Relaxed crystal structures

TlIn5S8 (Cm), relaxed in r2SCAN:
{"group": "Cm", "cell": {"a": 19.225, "b": 3.874, "c": 9.298, "beta": 103.25}, "sites": [["Tl", "2a", 0, 0, 0], ["In", "2a", 0.1143, 0, 0.4264], ["In", "2a", 0.1835, 0, 0.8517], ["In", "2a", 0.4686, 0, 0.5159], ["In", "2a", 0.7572, 0, 0.18], ["In", "2a", 0.8256, 0, 0.6112], ["S", "2a", 0.0546, 0, 0.6423], ["S", "2a", 0.2305, 0, 0.362], ["S", "2a", 0.3024, 0, 0.0408], ["S", "2a", 0.401, 0, 0.7341], ["S", "2a", 0.5386, 0, 0.3017], ["S", "2a", 0.6337, 0, 0.9908], ["S", "2a", 0.7079, 0, 0.6702], ["S", "2a", 0.8834, 0, 0.3932]]}

TlInS2 (P63/mmc), relaxed in r2SCAN:
{"group": "P6_3/mmc", "cell": {"a": 3.862, "c": 14.964}, "sites": [["Tl", "2d", "1/3", "2/3", 0.75], ["In", "2a", 0, 0, 0], ["S", "4f", "1/3", "2/3", 0.0961]]}

InAlS2 (C2/c), relaxed in r2SCAN:
{"group": "C2/c", "cell": {"a": 10.104, "b": 8.321, "c": 5.876, "beta": 126.58}, "sites": [["In", "4e", 0, 0.4226, 0.25], ["Al", "4e", 0, 0.9894, 0.25], ["S", "8f", 0.1478, 0.1479, 0.1621]]}

InGaS2 (P63mc), relaxed in r2SCAN:
{"group": "P6_3mc", "cell": {"a": 3.732, "c": 16.528}, "sites": [["Ga", "2b", "1/3", "2/3", 0.17], ["In", "2b", "1/3", "2/3", 0.3289], ["S", "2b", "1/3", "2/3", 0.6092], ["S", "2b", "1/3", "2/3", 0.9049]]}
